Relaxed structures: BaReF6

In BaReF6, every Ba atom was replaced by Ca, Sr or Pb. Each began in the structure of BaReF6, and the atoms and the lattice relaxed within its symmetry.

BaReF6 (R-3m), spin-polarized, relaxed in r2SCAN (our DFT code):
{"group": "R-3m", "cell": {"a": 7.48, "c": 7.386}, "sites": [["Ba", "3a", 0, 0, 0], ["F", "18h", 0.098, 0.549, 0.3333], ["Re", "3b", 0, 0, 0.5]]}

BaReF6 (R-3m), spin-polarized, relaxed in TM (VASP):
{"group": "R-3m", "cell": {"a": 7.436, "c": 7.34}, "sites": [["Ba", "3a", 0, 0, 0], ["F", "18h", 0.0953, 0.5477, 0.3366], ["Re", "3b", 0, 0, 0.5]]}

CaReF6 (R-3m), spin-polarized, unstable to distortion according to a learned potential, relaxed in PBEsol (our DFT code):
{"group": "R-3m", "cell": {"a": 7.007, "c": 7.118}, "sites": [["Ca", "3a", 0, 0, 0], ["F", "18h", 0.0876, 0.5438, 0.3433], ["Re", "3b", 0, 0, 0.5]]}

CaReF6 (R-3m), spin-polarized, unstable to distortion according to a learned potential, relaxed in r2SCAN (our DFT code):
{"group": "R-3m", "cell": {"a": 7.004, "c": 7.135}, "sites": [["Ca", "3a", 0, 0, 0], ["F", "18h", 0.0873, 0.5436, 0.3431], ["Re", "3b", 0, 0, 0.5]]}

CaReF6 (R-3m), spin-polarized, unstable to distortion according to a learned potential, relaxed in TM (VASP):
{"group": "R-3m", "cell": {"a": 6.975, "c": 7.138}, "sites": [["Ca", "3a", 0, 0, 0], ["F", "18h", 0.0856, 0.5428, 0.346], ["Re", "3b", 0, 0, 0.5]]}

SrReF6 (R-3m), spin-polarized, unstable to distortion according to a learned potential, relaxed in PBEsol (our DFT code):
{"group": "R-3m", "cell": {"a": 7.216, "c": 7.168}, "sites": [["F", "18h", 0.0929, 0.5465, 0.3408], ["Re", "3b", 0, 0, 0.5], ["Sr", "3a", 0, 0, 0]]}

SrReF6 (R-3m), spin-polarized, unstable to distortion according to a learned potential, relaxed in r2SCAN (our DFT code):
{"group": "R-3m", "cell": {"a": 7.217, "c": 7.197}, "sites": [["F", "18h", 0.0926, 0.5463, 0.3403], ["Re", "3b", 0, 0, 0.5], ["Sr", "3a", 0, 0, 0]]}

SrReF6 (R-3m), spin-polarized, unstable to distortion according to a learned potential, relaxed in TM (VASP):
{"group": "R-3m", "cell": {"a": 7.182, "c": 7.189}, "sites": [["F", "18h", 0.0905, 0.5452, 0.3431], ["Re", "3b", 0, 0, 0.5], ["Sr", "3a", 0, 0, 0]]}

PbReF6 (R-3m), spin-polarized, unstable to distortion according to a learned potential, relaxed in PBEsol (our DFT code):
{"group": "R-3m", "cell": {"a": 7.284, "c": 7.204}, "sites": [["F", "18h", 0.0954, 0.5477, 0.3402], ["Pb", "3a", 0, 0, 0], ["Re", "3b", 0, 0, 0.5]]}

PbReF6 (R-3m), spin-polarized, unstable to distortion according to a learned potential, relaxed in r2SCAN (our DFT code):
{"group": "R-3m", "cell": {"a": 7.28, "c": 7.241}, "sites": [["F", "18h", 0.0943, 0.5472, 0.339], ["Pb", "3a", 0, 0, 0], ["Re", "3b", 0, 0, 0.5]]}

PbReF6 (R-3m), spin-polarized, unstable to distortion according to a learned potential, relaxed in TM (VASP):
{"group": "R-3m", "cell": {"a": 7.241, "c": 7.221}, "sites": [["F", "18h", 0.0919, 0.546, 0.3421], ["Pb", "3a", 0, 0, 0], ["Re", "3b", 0, 0, 0.5]]}

SrReF6 (R-3m), held on the lattice of BaReF6, spin-polarized, relaxed in HSE06 (our DFT code):
{"group": "R-3m", "cell": {"a": 7.539, "c": 7.438}, "sites": [["F", "18h", 0.1004, 0.5502, 0.3332], ["Re", "3b", 0, 0, 0.5], ["Sr", "3a", 0, 0, 0]]}

SrReF6 (R-3m), held on the lattice of BaReF6, spin-polarized, relaxed in PBEsol (our DFT code):
{"group": "R-3m", "cell": {"a": 7.462, "c": 7.331}, "sites": [["F", "18h", 0.0989, 0.5495, 0.3373], ["Re", "3b", 0, 0, 0.5], ["Sr", "3a", 0, 0, 0]]}

SrReF6 (R-3m), held on the lattice of BaReF6, spin-polarized, relaxed in r2SCAN (our DFT code):
{"group": "R-3m", "cell": {"a": 7.48, "c": 7.386}, "sites": [["F", "18h", 0.0985, 0.5493, 0.3359], ["Re", "3b", 0, 0, 0.5], ["Sr", "3a", 0, 0, 0]]}

SrReF6 (R-3m), held on the lattice of BaReF6, spin-polarized, relaxed in TM (VASP):
{"group": "R-3m", "cell": {"a": 7.435, "c": 7.342}, "sites": [["F", "18h", 0.0957, 0.5479, 0.3391], ["Re", "3b", 0, 0, 0.5], ["Sr", "3a", 0, 0, 0]]}
